Relaxed surfaces of TlYMgS3 (Cmcm)

Miller indices refer to the conventional cell with roughly a = 4.0 Å, b = 13.7 Å, c = 10.6 Å. A slab's termination, or an adsorbate's site, needn't be the most stable one. Unless it was free, the lattice is the bulk crystal's, which may come from another functional.

A (010) slab (4 Mg, 12 S, 4 Tl and 4 Y atoms), relaxed in r2SCAN+rVV10 with the first 6 atoms held:
24
Lattice="4.045 0 0 0 10.742 0 0 0 28.7363" pbc="T T F"
S 0 0.577 12.687
S 0 4.794 12.687
Tl 0 8.056 14.188
Tl 2.023 2.685 14.549
S 2.023 5.948 16.05
S 2.023 10.165 16.05
Tl 0 2.685 7.961
S 0 5.765 9.109
S 0 10.348 9.109
Mg 0 8.056 9.852
S 2.023 2.685 10.172
Y 2.023 5.404 10.898
Y 2.023 10.709 10.898
S 2.023 8.056 11.416
Mg 0 2.685 11.619
Mg 2.023 8.056 17.117
S 0 2.685 17.32
Y 0 0.033 17.839
Y 0 5.338 17.839
S 0 8.056 18.564
Mg 2.023 2.685 18.884
S 2.023 0.394 19.627
S 2.023 4.977 19.627
Tl 2.023 8.056 20.775

A (010) slab (4 Mg, 12 S, 4 Tl and 4 Y atoms), relaxed in r2SCAN+rVV10 with the first 8 atoms held:
24
Lattice="4.045 0 0 0 10.742 0 0 0 29.4581" pbc="T T F"
S 0 8.056 12.037
S 2.023 0.577 13.047
S 2.023 4.794 13.047
Tl 2.023 8.056 14.549
Tl 0 2.685 14.91
S 0 5.948 16.411
S 0 10.165 16.411
S 2.023 2.685 17.421
Tl 0 8.056 7.976
S 2.023 6.05 9.482
S 2.023 10.063 9.482
S 0 2.685 10.529
Mg 2.023 8.056 10.751
Y 0 0.052 11.265
Y 0 5.319 11.265
Mg 2.023 2.685 11.893
Mg 0 8.056 17.565
Y 2.023 5.423 18.193
Y 2.023 10.69 18.193
Mg 0 2.685 18.707
S 2.023 8.056 18.929
S 0 0.679 19.976
S 0 4.692 19.976
Tl 2.023 2.685 21.482

A (010) slab (6 Mg, 18 S, 6 Tl and 6 Y atoms), relaxed in r2SCAN+rVV10 with the first 14 atoms held:
36
Lattice="4.045 0 0 0 10.742 0 0 0 35.6349" pbc="T T F"
Tl 0 8.056 14.188
Tl 2.023 2.685 14.549
S 2.023 5.948 16.05
S 2.023 10.165 16.05
S 0 2.685 17.06
Mg 2.023 8.056 17.159
Y 0 0 17.817
Y 0 5.371 17.817
Mg 2.023 2.685 18.476
S 0 8.056 18.575
S 2.023 0.577 19.585
S 2.023 4.794 19.585
Tl 2.023 8.056 21.086
Tl 0 2.685 21.447
Tl 0 2.685 8.057
S 0 5.763 9.196
S 0 10.35 9.196
Mg 0 8.056 9.924
S 2.023 2.685 10.268
Y 2.023 5.402 10.987
Y 2.023 10.711 10.987
S 2.023 8.056 11.49
Mg 0 2.685 11.716
S 0 0.57 12.78
S 0 4.801 12.78
S 0 5.941 22.855
S 0 10.172 22.855
Mg 0 8.056 23.919
S 2.023 2.685 24.145
Y 2.023 0.031 24.648
Y 2.023 5.34 24.648
S 2.023 8.056 25.367
Mg 0 2.685 25.711
S 0 0.392 26.439
S 0 4.979 26.439
Tl 0 8.056 27.578
